Relaxed structures: I4/mmm TaNi2(110) on Pm-3m HoTl(110)

5 cells of TaNi2(110) on 4 of HoTl(110), with [001] along [001]; the film is strained by −4.4% and −4.8% in the plane and +2.8% along its normal. The learned potential PET-MAD placed the film on the substrate, for up to three pairs of terminations. DFT then relaxed up to 6 Å on each side of the interface, with the rest of the substrate held and the rest of the film rigid, and the same atoms of each slab alone.

The interface (20 Ho, 60 Ni, 30 Ta and 20 Tl atoms), relaxed in r2SCAN+rVV10:
130
Lattice="-7.4621 0 0 -3.7311 -10.553 0 0 0 38.4" pbc="T T F"
Tl -9.335 -7.91 6.73
Tl -5.604 -7.91 6.73
Tl -5.604 -2.633 6.73
Tl -1.873 -2.633 6.73
Ho -7.469 -10.546 6.835
Ho -3.738 -10.546 6.835
Ho -7.469 -5.269 6.835
Ho -3.738 -5.269 6.835
Tl -9.331 -10.545 9.525
Tl -5.6 -10.545 9.525
Ho -7.464 -7.91 9.532
Ho -3.733 -7.91 9.532
Tl -5.6 -5.269 9.525
Tl -1.869 -5.269 9.525
Ho -7.464 -2.634 9.532
Ho -3.733 -2.634 9.532
Tl -9.328 -7.915 12.199
Tl -5.597 -7.915 12.199
Ho -7.462 -5.277 12.199
Ho -3.731 -5.277 12.199
Tl -5.597 -2.638 12.199
Tl -1.865 -2.638 12.199
Ho -3.731 0 12.199
Ho 0 0 12.199
Ho -3.648 -7.911 14.746
Ho -7.385 -2.649 14.782
Ho -7.494 -7.949 14.917
Tl -9.301 -5.254 14.905
Tl -5.578 -5.305 14.888
Ho -3.752 -2.626 14.943
Tl -5.624 -0.02 14.891
Tl -1.89 -0.016 14.868
Tl -5.475 -7.939 17.198
Tl -1.756 -2.787 17.28
Tl -9.686 -7.888 17.503
Tl -5.966 -2.802 17.561
Ho -0.304 -0.079 17.731
Ho -4.038 -0.049 17.837
Ho -7.633 -5.629 17.911
Ho -3.941 -5.092 17.9
Ni -3.702 -8.497 19.734
Ni -8.653 -8.509 19.833
Ni -7.427 -2.069 19.832
Ta -6.207 -8.465 19.92
Ni -4.934 -2.041 19.873
Ta -2.481 -2.086 19.981
Ni -8.681 -4.2 20.249
Ni -4.942 -6.39 20.334
Ta -2.437 -6.377 20.328
Ta -6.165 -4.218 20.322
Ni -4.942 -10.547 20.422
Ta -9.937 -10.538 20.501
Ni -7.474 -10.546 20.542
Ni -7.46 -6.378 20.529
Ni -3.727 -4.2 20.511
Ni -4.879 -8.46 22.036
Ni -7.445 -8.465 22.138
Ni -1.167 -2.094 22.093
Ni -3.707 -2.092 22.184
Ta -9.899 -8.449 22.397
Ta -6.171 -2.099 22.41
Ta -6.163 -10.547 22.647
Ta -6.141 -6.376 22.625
Ni -3.69 -6.341 22.648
Ni -7.418 -4.225 22.594
Ta -2.413 -4.198 22.599
Ni -8.64 -6.367 22.747
Ni -4.918 -4.195 22.725
Ni -8.624 -10.548 22.834
Ni -3.735 -10.549 22.807
Ni -3.747 -8.455 24.532
Ni -8.645 -8.459 24.581
Ni -7.471 -2.094 24.551
Ni -4.92 -2.093 24.594
Ta -6.191 -8.447 24.777
Ta -2.46 -2.112 24.771
Ta -9.924 -10.547 24.949
Ta -2.463 -6.371 24.89
Ni -4.937 -6.337 24.933
Ni -8.667 -4.22 24.92
Ta -6.194 -4.187 24.876
Ni -3.699 -4.215 24.933
Ni -7.431 -6.344 24.959
Ni -3.702 -0.002 25.016
Ni -1.209 0 25.013
Ni -11.162 -10.547 27.152
Ta -9.917 -8.441 27.151
Ni -7.431 -8.436 27.152
Ni -4.939 -8.446 27.152
Ni -8.67 -6.335 27.152
Ta -6.186 -6.331 27.151
Ni -3.7 -6.325 27.152
Ni -7.431 -4.215 27.152
Ni -4.939 -4.224 27.152
Ta -2.455 -4.22 27.151
Ta -6.186 -2.11 27.151
Ni -3.7 -2.104 27.152
Ni -1.208 -2.114 27.152
Ni -4.939 -0.003 27.152
Ta -2.455 0.001 27.151
Ta -6.185 -8.442 29.396
Ni -3.685 -8.442 29.446
Ni -7.416 -6.331 29.446
Ta -2.454 -6.332 29.396
Ta -6.185 -4.221 29.396
Ni -3.685 -4.221 29.446
Ni -7.416 -2.11 29.446
Ta -2.454 -2.11 29.396
Ta -6.185 0 29.396
Ni -3.685 0.001 29.446
Ni -8.685 -8.442 29.457
Ni -4.954 -6.332 29.457
Ni -8.685 -4.221 29.457
Ni -4.954 -2.111 29.457
Ni -1.223 0 29.457
Ni -11.148 -10.55 31.583
Ni -8.68 -10.55 31.578
Ni -7.417 -8.44 31.583
Ni -4.949 -8.44 31.578
Ni -8.68 -6.329 31.578
Ni -3.686 -6.329 31.583
Ni -7.417 -4.219 31.583
Ni -4.949 -4.218 31.578
Ni -3.686 -2.108 31.583
Ni -1.218 -2.108 31.578
Ta -6.183 -10.55 31.714
Ta -9.914 -8.44 31.714
Ta -6.183 -6.329 31.714
Ta -2.452 -4.219 31.714
Ta -6.183 -2.108 31.714

The strained slab of I4/mmm TaNi2(110) alone (60 Ni and 30 Ta atoms), relaxed in r2SCAN+rVV10:
90
Lattice="-7.4621 0 0 -3.7311 -10.553 0 0 0 25.6" pbc="T T F"
Ta -6.188 -8.457 7.01
Ta -2.454 -2.081 7.011
Ta -9.918 -10.546 7.114
Ni -8.7 -8.433 7.082
Ni -3.677 -8.43 7.089
Ni -7.404 -2.105 7.083
Ni -4.964 -2.109 7.09
Ta -2.45 -6.279 7.181
Ta -6.191 -4.259 7.182
Ni -7.465 -10.547 7.432
Ni -4.908 -10.544 7.432
Ni -7.439 -6.352 7.373
Ni -4.931 -6.349 7.372
Ni -8.665 -4.186 7.373
Ni -3.71 -4.19 7.372
Ni -7.417 -8.449 9.197
Ni -4.957 -8.448 9.208
Ni -3.685 -2.091 9.21
Ni -1.225 -2.089 9.199
Ta -9.917 -8.456 9.314
Ta -6.187 -2.082 9.315
Ni -8.682 -6.335 9.543
Ta -6.187 -6.341 9.516
Ni -3.69 -6.336 9.543
Ni -7.421 -4.203 9.543
Ni -4.952 -4.203 9.543
Ta -2.455 -4.197 9.515
Ni -11.168 -10.546 9.643
Ni -8.667 -10.544 9.643
Ta -6.186 -10.545 9.55
Ni -8.648 -8.444 11.535
Ni -3.724 -8.446 11.542
Ni -7.456 -2.093 11.538
Ni -4.918 -2.091 11.543
Ta -6.187 -8.432 11.698
Ta -2.455 -2.105 11.698
Ta -9.918 -10.545 11.806
Ta -2.455 -6.355 11.769
Ni -7.435 -6.323 11.823
Ni -4.937 -6.324 11.821
Ni -8.669 -4.215 11.822
Ta -6.187 -4.183 11.768
Ni -3.705 -4.214 11.822
Ni -7.435 -10.544 11.884
Ni -4.938 -10.546 11.884
Ni -11.163 -10.539 14.041
Ni -8.671 -10.548 14.041
Ta -6.186 -10.544 14.041
Ta -9.918 -8.433 14.041
Ni -7.432 -8.428 14.041
Ni -4.94 -8.438 14.041
Ni -8.671 -6.327 14.041
Ta -6.186 -6.323 14.041
Ni -3.701 -6.317 14.041
Ni -7.432 -4.207 14.041
Ni -4.94 -4.216 14.041
Ta -2.455 -4.212 14.041
Ta -6.186 -2.102 14.041
Ni -3.701 -2.096 14.041
Ni -1.209 -2.106 14.041
Ta -9.917 -10.545 16.286
Ni -7.417 -10.544 16.336
Ni -4.954 -10.545 16.346
Ni -8.685 -8.434 16.346
Ta -6.186 -8.434 16.286
Ni -3.686 -8.434 16.336
Ni -7.417 -6.323 16.336
Ni -4.954 -6.323 16.346
Ta -2.455 -6.323 16.286
Ni -8.685 -4.213 16.346
Ta -6.186 -4.213 16.286
Ni -3.686 -4.212 16.336
Ni -7.417 -2.102 16.336
Ni -4.954 -2.102 16.346
Ta -2.455 -2.102 16.286
Ni -11.149 -10.542 18.473
Ni -8.681 -10.542 18.467
Ni -7.418 -8.432 18.473
Ni -4.95 -8.431 18.467
Ni -8.681 -6.321 18.467
Ni -3.687 -6.321 18.473
Ni -7.418 -4.21 18.473
Ni -4.95 -4.21 18.467
Ni -3.687 -2.1 18.473
Ni -1.219 -2.1 18.467
Ta -6.184 -10.542 18.604
Ta -9.915 -8.432 18.604
Ta -6.184 -6.321 18.604
Ta -2.453 -4.21 18.604
Ta -6.184 -2.1 18.604
